Relaxed structures from a DFT study of W on Ru's site at the top of the slip by 1/3[-12-10] on (10-10) in Ru (P63/mmc)

They can include metastable forms and reference structures, such as a clean host or a free molecule. Learned potentials proposed many of the starting structures, and made any amorphous part.

A guest at one site (Ru143W), relaxed in r2SCAN with the slip held:
144
Lattice="5.4086 -8.5252 0 5.4086 8.5252 0 0.2704 0 21.2724" pbc="T T T"
Ru 5.408 -5.327 0.715
Ru 2.704 -1.066 0.713
Ru 5.409 -1.067 0.715
Ru 8.113 -1.065 0.714
Ru 2.704 3.197 0.713
Ru 5.409 3.198 0.715
Ru 8.113 3.196 0.714
Ru 5.408 7.459 0.715
Ru 4.056 -3.197 1.495
Ru 6.761 -3.197 1.495
Ru 1.352 1.066 1.492
Ru 4.056 1.066 1.492
Ru 6.76 1.066 1.498
Ru 9.466 1.066 1.498
Ru 4.056 5.328 1.495
Ru 6.761 5.328 1.495
Ru 4.055 -5.328 3.047
Ru 6.761 -5.329 3.047
Ru 1.352 -1.065 3.047
Ru 4.056 -1.065 3.047
Ru 6.762 -1.066 3.046
Ru 9.464 -1.066 3.047
Ru 4.056 3.197 3.047
Ru 6.762 3.198 3.046
Ru 5.407 -7.46 3.827
Ru 2.704 -3.197 3.831
Ru 5.408 -3.198 3.828
Ru 8.113 -3.197 3.831
Ru 2.703 1.066 3.834
Ru 5.412 1.066 3.826
Ru 8.112 1.066 3.829
Ru 5.408 5.329 3.828
Ru 5.409 -5.329 5.401
Ru 2.704 -1.063 5.407
Ru 5.41 -1.066 5.399
Ru 8.112 -1.068 5.407
Ru 2.704 3.194 5.407
Ru 5.41 3.197 5.399
Ru 8.112 3.199 5.407
Ru 5.409 7.461 5.401
Ru 4.055 -3.204 6.195
Ru 6.761 -3.194 6.19
Ru 1.359 1.066 6.197
Ru 4.053 1.066 6.176
Ru 6.76 1.066 6.203
Ru 9.463 1.066 6.195
Ru 4.055 5.335 6.195
Ru 6.761 5.325 6.19
Ru 4.057 -5.325 7.675
Ru 6.76 -5.322 7.671
Ru 1.351 -1.072 7.671
Ru 4.058 -1.071 7.664
Ru 6.759 -1.069 7.674
Ru 9.466 -1.069 7.675
Ru 4.058 3.203 7.664
Ru 6.759 3.2 7.674
Ru 5.382 -7.46 8.562
Ru 2.695 -3.181 8.563
Ru 5.414 -3.196 8.575
Ru 8.104 -3.212 8.563
W 2.723 1.066 8.608
Ru 5.417 1.066 8.567
Ru 8.12 1.066 8.562
Ru 5.414 5.328 8.575
Ru 4.331 -5.347 10.234
Ru 7.029 -5.288 10.238
Ru 1.621 -1.106 10.238
Ru 7.03 -1.079 10.23
Ru 4.325 -1.037 10.227
Ru 9.74 -1.047 10.234
Ru 4.325 3.168 10.227
Ru 7.03 3.21 10.23
Ru 5.698 -7.46 11.121
Ru 2.985 -3.199 11.122
Ru 5.664 -3.19 11.13
Ru 8.394 -3.195 11.122
Ru 2.961 1.066 11.142
Ru 5.688 1.066 11.126
Ru 8.377 1.066 11.124
Ru 5.664 5.322 11.13
Ru 5.679 -5.328 12.596
Ru 2.975 -1.069 12.596
Ru 5.679 -1.063 12.598
Ru 8.384 -1.064 12.594
Ru 2.975 3.2 12.596
Ru 5.679 3.195 12.598
Ru 8.384 3.196 12.594
Ru 5.679 7.459 12.596
Ru 4.327 -3.199 13.396
Ru 7.03 -3.194 13.39
Ru 1.617 1.066 13.405
Ru 4.333 1.066 13.404
Ru 7.033 1.066 13.393
Ru 9.736 1.066 13.386
Ru 4.327 5.33 13.396
Ru 7.03 5.325 13.39
Ru 4.326 -5.329 14.965
Ru 7.032 -5.326 14.966
Ru 1.624 -1.068 14.966
Ru 4.326 -1.068 14.968
Ru 7.031 -1.066 14.965
Ru 9.735 -1.065 14.965
Ru 4.326 3.199 14.968
Ru 7.031 3.197 14.965
Ru 5.68 -7.46 15.746
Ru 2.974 -3.198 15.747
Ru 5.679 -3.197 15.747
Ru 8.383 -3.196 15.747
Ru 2.975 1.066 15.747
Ru 5.677 1.066 15.746
Ru 8.384 1.066 15.746
Ru 5.679 5.328 15.747
Ru 5.679 -5.328 17.3
Ru 2.974 -1.066 17.3
Ru 5.679 -1.065 17.3
Ru 8.384 -1.065 17.3
Ru 2.974 3.197 17.3
Ru 5.679 3.197 17.3
Ru 8.384 3.196 17.3
Ru 5.679 7.46 17.3
Ru 4.326 -3.197 18.082
Ru 7.032 -3.196 18.082
Ru 1.622 1.066 18.082
Ru 4.327 1.066 18.082
Ru 7.033 1.066 18.082
Ru 9.734 1.066 18.083
Ru 4.326 5.329 18.082
Ru 7.032 5.328 18.082
Ru 4.327 -5.328 19.646
Ru 7.031 -5.328 19.646
Ru 1.623 -1.066 19.646
Ru 4.327 -1.066 19.646
Ru 7.031 -1.065 19.646
Ru 9.736 -1.066 19.646
Ru 4.327 3.197 19.646
Ru 7.031 3.197 19.646
Ru 5.679 -7.46 20.421
Ru 2.975 -3.197 20.419
Ru 5.679 -3.197 20.42
Ru 8.383 -3.197 20.419
Ru 2.975 1.066 20.42
Ru 5.679 1.066 20.421
Ru 8.383 1.066 20.417
Ru 5.679 5.328 20.42

A guest at one site (Ru143W), relaxed in r2SCAN with the slip held:
144
Lattice="5.4086 -8.5252 0 5.4086 8.5252 0 0.2704 0 21.2724" pbc="T T T"
Ru 5.409 -5.328 0.711
Ru 2.705 -1.066 0.714
Ru 5.408 -1.066 0.714
Ru 8.113 -1.066 0.714
Ru 2.705 3.197 0.711
Ru 5.407 3.197 0.717
Ru 8.113 3.197 0.717
Ru 5.408 7.46 0.714
Ru 4.056 -3.196 1.492
Ru 6.761 -3.196 1.497
Ru 1.352 1.065 1.497
Ru 4.057 1.065 1.491
Ru 6.761 1.065 1.495
Ru 9.464 1.065 1.492
Ru 4.057 5.329 1.491
Ru 6.761 5.329 1.495
Ru 4.057 -5.328 3.042
Ru 1.352 -1.068 3.049
Ru 4.057 -1.065 3.046
Ru 6.761 -1.064 3.049
Ru 9.465 -1.066 3.046
Ru 4.056 3.197 3.041
Ru 6.76 3.197 3.046
Ru 6.76 -5.328 3.052
Ru 5.409 -7.463 3.829
Ru 2.706 -3.199 3.828
Ru 5.409 -3.194 3.829
Ru 8.113 -3.194 3.832
Ru 2.704 1.062 3.832
Ru 5.407 1.068 3.827
Ru 8.114 1.068 3.828
Ru 5.407 5.326 3.827
Ru 5.389 -5.328 5.391
Ru 2.708 -1.076 5.404
Ru 5.406 -1.056 5.402
Ru 8.117 -1.055 5.404
Ru 2.722 3.197 5.391
Ru 5.406 3.197 5.404
Ru 8.113 3.197 5.404
Ru 5.406 7.45 5.402
Ru 4.056 -3.198 6.201
Ru 6.762 -3.201 6.199
Ru 1.353 1.069 6.199
Ru 4.057 1.068 6.2
Ru 6.76 1.066 6.201
Ru 9.465 1.067 6.201
Ru 4.057 5.326 6.2
Ru 6.76 5.328 6.201
Ru 4.052 -5.328 7.673
W 6.746 -5.328 7.705
Ru 1.355 -1.062 7.673
Ru 4.062 -1.065 7.664
Ru 6.763 -1.069 7.673
Ru 9.471 -1.066 7.664
Ru 4.059 3.197 7.672
Ru 6.762 3.197 7.671
Ru 5.396 -7.491 8.574
Ru 2.702 -3.186 8.564
Ru 5.396 -3.166 8.574
Ru 8.127 -3.171 8.571
Ru 2.718 1.04 8.571
Ru 5.41 1.067 8.566
Ru 8.11 1.055 8.564
Ru 5.41 5.327 8.566
Ru 4.334 -5.328 10.229
Ru 7.041 -5.328 10.242
Ru 1.618 -1.061 10.234
Ru 4.32 -1.055 10.238
Ru 7.026 -1.07 10.234
Ru 9.728 -1.076 10.238
Ru 4.332 3.197 10.235
Ru 7.034 3.197 10.231
Ru 5.676 -7.456 11.128
Ru 2.976 -3.198 11.119
Ru 5.676 -3.2 11.128
Ru 8.384 -3.202 11.128
Ru 2.975 1.071 11.128
Ru 5.68 1.068 11.122
Ru 8.385 1.067 11.119
Ru 5.68 5.326 11.122
Ru 5.675 -5.328 12.608
Ru 2.973 -1.065 12.594
Ru 5.678 -1.065 12.594
Ru 8.381 -1.066 12.594
Ru 2.983 3.197 12.615
Ru 5.68 3.197 12.596
Ru 8.383 3.197 12.592
Ru 5.678 7.459 12.594
Ru 4.325 -3.196 13.392
Ru 7.03 -3.197 13.395
Ru 1.622 1.066 13.395
Ru 4.328 1.062 13.393
Ru 7.032 1.066 13.391
Ru 9.734 1.065 13.392
Ru 4.328 5.332 13.393
Ru 7.032 5.328 13.391
Ru 4.328 -5.328 14.963
Ru 7.031 -5.328 14.969
Ru 1.622 -1.066 14.965
Ru 4.327 -1.066 14.964
Ru 7.031 -1.065 14.965
Ru 9.735 -1.066 14.964
Ru 4.325 3.197 14.961
Ru 7.032 3.197 14.963
Ru 5.679 -7.46 15.747
Ru 2.975 -3.197 15.746
Ru 5.679 -3.196 15.747
Ru 8.384 -3.196 15.747
Ru 2.975 1.064 15.747
Ru 5.678 1.067 15.747
Ru 8.384 1.066 15.746
Ru 5.678 5.327 15.747
Ru 5.679 -5.328 17.3
Ru 2.975 -1.066 17.3
Ru 5.679 -1.065 17.3
Ru 8.383 -1.065 17.3
Ru 2.975 3.197 17.3
Ru 5.68 3.197 17.302
Ru 8.382 3.197 17.301
Ru 5.679 7.459 17.3
Ru 4.327 -3.197 18.082
Ru 7.031 -3.196 18.08
Ru 1.623 1.065 18.08
Ru 4.327 1.066 18.082
Ru 7.031 1.066 18.079
Ru 9.735 1.066 18.082
Ru 4.327 5.328 18.082
Ru 7.031 5.328 18.079
Ru 4.328 -5.328 19.647
Ru 7.031 -5.328 19.645
Ru 1.623 -1.066 19.644
Ru 4.327 -1.066 19.646
Ru 7.031 -1.065 19.644
Ru 9.735 -1.066 19.646
Ru 4.325 3.197 19.647
Ru 7.031 3.197 19.641
Ru 5.68 -7.46 20.419
Ru 2.975 -3.198 20.421
Ru 5.68 -3.197 20.419
Ru 8.382 -3.196 20.419
Ru 2.973 1.065 20.419
Ru 5.679 1.067 20.421
Ru 8.384 1.066 20.421
Ru 5.679 5.327 20.421

A guest at one site (Ru143W), relaxed in r2SCAN with the slip held:
144
Lattice="5.4086 -8.5252 0 5.4086 8.5252 0 0.2704 0 21.2724" pbc="T T T"
Ru 5.408 -5.329 0.713
Ru 2.704 -1.066 0.713
Ru 5.409 -1.066 0.711
Ru 8.112 -1.067 0.711
Ru 2.704 3.197 0.713
Ru 5.409 3.198 0.711
Ru 8.112 3.198 0.711
Ru 5.408 7.46 0.713
Ru 4.056 -3.197 1.492
Ru 6.761 -3.197 1.496
Ru 1.352 1.066 1.497
Ru 4.059 1.066 1.492
Ru 6.761 1.066 1.493
Ru 9.462 1.066 1.491
Ru 4.056 5.328 1.492
Ru 6.761 5.328 1.496
Ru 4.058 -5.328 3.045
Ru 6.761 -5.33 3.049
Ru 1.352 -1.064 3.049
Ru 4.055 -1.066 3.046
Ru 6.761 -1.064 3.049
Ru 9.467 -1.066 3.045
Ru 4.055 3.197 3.046
Ru 6.761 3.196 3.049
Ru 5.412 -7.46 3.822
Ru 2.701 -3.201 3.825
Ru 5.412 -3.192 3.824
Ru 8.11 -3.192 3.825
Ru 2.701 1.066 3.821
Ru 5.406 1.066 3.83
Ru 8.115 1.066 3.829
Ru 5.412 5.323 3.824
Ru 5.401 -5.321 5.402
Ru 2.712 -1.074 5.404
Ru 5.408 -1.071 5.403
Ru 8.113 -1.071 5.402
Ru 2.712 3.205 5.404
Ru 5.408 3.202 5.403
Ru 8.113 3.202 5.402
Ru 5.401 7.452 5.402
Ru 4.056 -3.198 6.21
Ru 6.76 -3.205 6.2
W 1.354 1.066 6.244
Ru 4.07 1.066 6.207
Ru 6.761 1.066 6.195
Ru 9.451 1.066 6.205
Ru 4.056 5.329 6.21
Ru 6.76 5.336 6.2
Ru 4.062 -5.328 7.672
Ru 6.757 -5.311 7.691
Ru 1.349 -1.083 7.691
Ru 4.052 -1.07 7.672
Ru 6.763 -1.064 7.667
Ru 9.47 -1.066 7.672
Ru 4.052 3.201 7.672
Ru 6.763 3.195 7.667
Ru 5.379 -7.46 8.576
Ru 2.711 -3.226 8.568
Ru 5.402 -3.157 8.568
Ru 8.119 -3.168 8.568
Ru 2.733 1.066 8.583
Ru 5.415 1.066 8.563
Ru 8.107 1.066 8.561
Ru 5.402 5.289 8.568
Ru 7.034 -5.353 10.24
Ru 4.328 -5.323 10.231
Ru 4.326 -1.056 10.235
Ru 7.029 -1.06 10.23
Ru 9.736 -1.071 10.231
Ru 1.625 -1.041 10.24
Ru 4.326 3.187 10.235
Ru 7.029 3.191 10.23
Ru 5.679 -7.46 11.134
Ru 2.971 -3.191 11.121
Ru 5.681 -3.201 11.118
Ru 8.38 -3.202 11.121
Ru 2.975 1.066 11.144
Ru 5.676 1.066 11.126
Ru 8.388 1.066 11.121
Ru 5.681 5.332 11.118
Ru 5.677 -5.326 12.596
Ru 2.978 -1.069 12.603
Ru 5.679 -1.067 12.595
Ru 8.382 -1.067 12.592
Ru 2.978 3.2 12.603
Ru 5.679 3.199 12.595
Ru 8.382 3.198 12.592
Ru 5.677 7.457 12.596
Ru 4.327 -3.198 13.39
Ru 7.031 -3.197 13.391
Ru 1.622 1.066 13.395
Ru 4.328 1.066 13.398
Ru 7.031 1.066 13.389
Ru 9.733 1.066 13.394
Ru 4.327 5.329 13.39
Ru 7.031 5.328 13.391
Ru 4.327 -5.328 14.964
Ru 7.031 -5.328 14.966
Ru 1.622 -1.066 14.966
Ru 4.327 -1.066 14.964
Ru 7.031 -1.066 14.963
Ru 9.735 -1.066 14.964
Ru 4.327 3.198 14.964
Ru 7.031 3.197 14.963
Ru 5.679 -7.46 15.747
Ru 2.975 -3.198 15.745
Ru 5.679 -3.197 15.746
Ru 8.384 -3.196 15.745
Ru 2.974 1.066 15.747
Ru 5.679 1.066 15.748
Ru 8.383 1.066 15.746
Ru 5.679 5.328 15.746
Ru 5.679 -5.328 17.299
Ru 2.975 -1.066 17.298
Ru 5.679 -1.066 17.299
Ru 8.383 -1.066 17.298
Ru 2.975 3.197 17.298
Ru 5.679 3.197 17.299
Ru 8.383 3.197 17.298
Ru 5.679 7.459 17.299
Ru 4.327 -3.197 18.08
Ru 7.031 -3.197 18.079
Ru 1.622 1.066 18.08
Ru 4.328 1.066 18.082
Ru 7.031 1.066 18.077
Ru 9.734 1.066 18.081
Ru 4.327 5.328 18.08
Ru 7.031 5.328 18.079
Ru 4.327 -5.328 19.646
Ru 7.031 -5.328 19.645
Ru 1.623 -1.066 19.645
Ru 4.326 -1.066 19.646
Ru 7.031 -1.065 19.645
Ru 9.736 -1.066 19.646
Ru 4.326 3.198 19.646
Ru 7.031 3.196 19.645
Ru 5.679 -7.46 20.417
Ru 2.975 -3.197 20.419
Ru 5.679 -3.197 20.419
Ru 8.383 -3.197 20.419
Ru 2.975 1.066 20.418
Ru 5.677 1.066 20.422
Ru 8.386 1.066 20.422
Ru 5.679 5.329 20.419

A guest at one site (Ru143W), relaxed in r2SCAN with the slip held:
144
Lattice="5.4086 -8.5252 0 5.4086 8.5252 0 0.2704 0 21.2724" pbc="T T T"
Ru 5.393 -5.328 0.705
Ru 2.704 -1.053 0.715
Ru 5.409 -1.066 0.704
Ru 8.113 -1.078 0.715
W 2.704 3.197 0.715
Ru 5.425 3.197 0.705
Ru 8.113 3.197 0.718
Ru 5.409 7.46 0.704
Ru 4.057 -3.193 1.498
Ru 6.752 -3.191 1.503
Ru 1.344 1.06 1.503
Ru 4.065 1.06 1.503
Ru 6.761 1.062 1.498
Ru 9.465 1.062 1.498
Ru 4.065 5.334 1.503
Ru 6.761 5.332 1.498
Ru 4.057 -5.328 3.054
Ru 6.761 -5.328 3.067
Ru 1.356 -1.07 3.057
Ru 4.052 -1.071 3.057
Ru 6.765 -1.061 3.057
Ru 9.461 -1.061 3.057
Ru 4.056 3.197 3.067
Ru 6.76 3.197 3.054
Ru 5.409 -7.461 3.839
Ru 2.704 -3.197 3.831
Ru 5.409 -3.195 3.839
Ru 8.113 -3.198 3.833
Ru 2.704 1.067 3.833
Ru 5.408 1.064 3.839
Ru 8.113 1.065 3.831
Ru 5.408 5.33 3.839
Ru 5.404 -5.328 5.414
Ru 2.704 -1.065 5.407
Ru 5.409 -1.066 5.411
Ru 8.113 -1.066 5.407
Ru 2.704 3.197 5.407
Ru 5.413 3.197 5.415
Ru 8.113 3.197 5.408
Ru 5.409 7.46 5.411
Ru 4.055 -3.195 6.206
Ru 6.76 -3.198 6.205
Ru 1.351 1.067 6.205
Ru 4.058 1.067 6.205
Ru 6.762 1.064 6.206
Ru 9.464 1.064 6.206
Ru 4.058 5.327 6.205
Ru 6.762 5.33 6.206
Ru 4.055 -5.328 7.675
Ru 6.762 -5.328 7.68
Ru 1.353 -1.065 7.677
Ru 4.055 -1.065 7.677
Ru 6.762 -1.066 7.677
Ru 9.464 -1.066 7.677
Ru 4.054 3.197 7.68
Ru 6.762 3.197 7.675
Ru 5.409 -7.461 8.565
Ru 2.704 -3.198 8.566
Ru 5.409 -3.196 8.565
Ru 8.113 -3.196 8.566
Ru 2.704 1.065 8.566
Ru 5.409 1.065 8.565
Ru 8.113 1.067 8.566
Ru 5.409 5.328 8.565
Ru 4.327 -5.328 10.232
Ru 7.03 -5.328 10.234
Ru 1.622 -1.065 10.233
Ru 4.327 -1.066 10.233
Ru 7.031 -1.066 10.233
Ru 9.736 -1.066 10.233
Ru 4.328 3.197 10.232
Ru 7.031 3.197 10.234
Ru 5.679 -7.459 11.121
Ru 2.975 -3.196 11.12
Ru 5.679 -3.197 11.121
Ru 8.383 -3.197 11.12
Ru 2.975 1.066 11.12
Ru 5.679 1.066 11.121
Ru 8.383 1.065 11.12
Ru 5.679 5.328 11.121
Ru 5.679 -5.328 12.594
Ru 2.975 -1.065 12.592
Ru 5.679 -1.066 12.595
Ru 8.383 -1.066 12.592
Ru 2.975 3.197 12.592
Ru 5.679 3.197 12.595
Ru 8.383 3.197 12.589
Ru 5.679 7.46 12.595
Ru 4.326 -3.197 13.389
Ru 7.032 -3.197 13.388
Ru 1.623 1.065 13.388
Ru 4.326 1.065 13.388
Ru 7.031 1.066 13.389
Ru 9.735 1.066 13.389
Ru 4.326 5.329 13.388
Ru 7.031 5.328 13.389
Ru 4.328 -5.328 14.964
Ru 7.031 -5.328 14.959
Ru 1.623 -1.066 14.962
Ru 4.326 -1.066 14.962
Ru 7.032 -1.066 14.962
Ru 9.735 -1.066 14.962
Ru 4.327 3.197 14.959
Ru 7.03 3.197 14.963
Ru 5.679 -7.46 15.741
Ru 2.975 -3.196 15.743
Ru 5.679 -3.196 15.741
Ru 8.383 -3.197 15.745
Ru 2.975 1.066 15.745
Ru 5.679 1.065 15.741
Ru 8.383 1.065 15.743
Ru 5.679 5.329 15.741
Ru 5.677 -5.328 17.291
Ru 2.975 -1.068 17.297
Ru 5.679 -1.066 17.295
Ru 8.383 -1.063 17.297
Ru 2.974 3.197 17.297
Ru 5.682 3.197 17.291
Ru 8.383 3.197 17.293
Ru 5.679 7.459 17.295
Ru 4.327 -3.199 18.076
Ru 7.031 -3.194 18.078
Ru 1.622 1.063 18.078
Ru 4.327 1.063 18.078
Ru 7.031 1.068 18.076
Ru 9.736 1.068 18.076
Ru 4.327 5.331 18.078
Ru 7.031 5.326 18.076
Ru 4.33 -5.328 19.644
Ru 7.016 -5.328 19.638
Ru 1.617 -1.074 19.644
Ru 4.332 -1.073 19.644
Ru 7.026 -1.058 19.644
Ru 9.741 -1.058 19.644
Ru 4.342 3.197 19.637
Ru 7.028 3.197 19.644
Ru 5.679 -7.46 20.421
Ru 2.975 -3.198 20.423
Ru 5.679 -3.196 20.421
Ru 8.383 -3.189 20.412
Ru 2.975 1.058 20.412
Ru 5.679 1.065 20.421
Ru 8.383 1.066 20.423
Ru 5.679 5.329 20.421

A guest at one site (Ru143W), relaxed in r2SCAN with the slip held:
144
Lattice="5.4086 -8.5252 0 5.4086 8.5252 0 0.2704 0 21.2724" pbc="T T T"
Ru 5.408 -5.328 0.732
Ru 2.701 -1.07 0.722
Ru 5.412 -1.061 0.722
Ru 8.11 -1.061 0.722
Ru 2.705 3.197 0.733
Ru 5.407 3.197 0.718
Ru 8.114 3.197 0.718
Ru 5.412 7.455 0.722
Ru 4.057 -3.196 1.502
Ru 6.761 -3.198 1.497
Ru 1.352 1.066 1.497
Ru 4.056 1.065 1.502
Ru 6.761 1.065 1.496
Ru 9.465 1.065 1.502
Ru 4.056 5.329 1.502
Ru 6.761 5.328 1.496
Ru 4.052 -5.328 3.059
Ru 6.761 -5.328 3.051
Ru 1.352 -1.065 3.052
Ru 4.056 -1.066 3.055
Ru 6.761 -1.066 3.052
Ru 9.465 -1.065 3.055
Ru 4.061 3.197 3.059
Ru 6.761 3.197 3.056
Ru 5.408 -7.459 3.836
Ru 2.703 -3.196 3.837
Ru 5.408 -3.197 3.836
Ru 8.113 -3.197 3.836
Ru 2.705 1.066 3.836
Ru 5.41 1.064 3.837
Ru 8.111 1.064 3.837
Ru 5.41 5.329 3.837
Ru 5.408 -5.328 5.411
Ru 2.705 -1.065 5.408
Ru 5.408 -1.066 5.408
Ru 8.114 -1.066 5.408
Ru 2.705 3.197 5.411
Ru 5.406 3.197 5.406
Ru 8.115 3.197 5.406
Ru 5.408 7.46 5.408
Ru 4.057 -3.196 6.203
Ru 6.761 -3.197 6.203
Ru 1.352 1.066 6.203
Ru 4.056 1.065 6.203
Ru 6.761 1.066 6.203
Ru 9.465 1.065 6.203
Ru 4.056 5.329 6.203
Ru 6.761 5.328 6.203
Ru 4.056 -5.328 7.676
Ru 6.761 -5.328 7.676
Ru 1.352 -1.065 7.677
Ru 4.056 -1.065 7.677
Ru 6.761 -1.066 7.677
Ru 9.465 -1.066 7.677
Ru 4.057 3.197 7.676
Ru 6.76 3.197 7.678
Ru 5.409 -7.459 8.564
Ru 2.705 -3.197 8.564
Ru 5.409 -3.197 8.564
Ru 8.112 -3.197 8.564
Ru 2.704 1.066 8.564
Ru 5.408 1.066 8.565
Ru 8.113 1.066 8.564
Ru 5.408 5.327 8.565
Ru 4.328 -5.328 10.231
Ru 7.032 -5.328 10.23
Ru 1.622 -1.067 10.229
Ru 4.327 -1.066 10.231
Ru 7.031 -1.065 10.229
Ru 9.735 -1.066 10.231
Ru 4.326 3.197 10.232
Ru 7.031 3.197 10.228
Ru 5.68 -7.46 11.119
Ru 2.974 -3.198 11.12
Ru 5.68 -3.196 11.119
Ru 8.382 -3.196 11.119
Ru 2.974 1.065 11.119
Ru 5.68 1.066 11.12
Ru 8.383 1.067 11.12
Ru 5.68 5.327 11.12
Ru 5.679 -5.328 12.59
Ru 2.975 -1.066 12.593
Ru 5.679 -1.065 12.593
Ru 8.383 -1.065 12.593
Ru 2.975 3.197 12.59
Ru 5.677 3.197 12.595
Ru 8.385 3.197 12.596
Ru 5.679 7.459 12.593
Ru 4.326 -3.196 13.385
Ru 7.031 -3.197 13.39
Ru 1.623 1.065 13.39
Ru 4.327 1.065 13.385
Ru 7.031 1.065 13.388
Ru 9.735 1.065 13.385
Ru 4.327 5.329 13.385
Ru 7.031 5.329 13.388
Ru 4.325 -5.328 14.953
Ru 7.031 -5.328 14.962
Ru 1.623 -1.069 14.962
Ru 4.327 -1.066 14.958
Ru 7.031 -1.063 14.962
Ru 9.735 -1.066 14.958
Ru 4.329 3.197 14.953
Ru 7.031 3.197 14.959
Ru 5.678 -7.462 15.742
Ru 2.975 -3.2 15.741
Ru 5.678 -3.195 15.742
Ru 8.384 -3.195 15.742
Ru 2.975 1.063 15.742
Ru 5.678 1.068 15.741
Ru 8.384 1.068 15.741
Ru 5.678 5.325 15.741
Ru 5.666 -5.328 17.291
Ru 2.98 -1.073 17.297
Ru 5.674 -1.058 17.297
Ru 8.388 -1.058 17.297
Ru 2.988 3.197 17.291
Ru 5.675 3.197 17.297
Ru 8.387 3.197 17.297
Ru 5.674 7.451 17.297
Ru 4.327 -3.196 18.081
Ru 7.031 -3.19 18.07
Ru 1.623 1.058 18.07
Ru 4.327 1.065 18.081
Ru 7.031 1.066 18.081
Ru 9.735 1.065 18.081
Ru 4.327 5.329 18.081
Ru 7.031 5.327 18.081
Ru 4.31 -5.328 19.636
W 7.031 -5.328 19.643
Ru 1.623 -1.053 19.646
Ru 4.327 -1.066 19.635
Ru 7.031 -1.078 19.646
Ru 9.735 -1.066 19.635
Ru 4.344 3.197 19.636
Ru 7.031 3.197 19.65
Ru 5.67 -7.464 20.428
Ru 2.974 -3.193 20.423
Ru 5.67 -3.193 20.428
Ru 8.392 -3.193 20.428
Ru 2.983 1.062 20.428
Ru 5.68 1.061 20.423
Ru 8.383 1.061 20.423
Ru 5.68 5.332 20.423
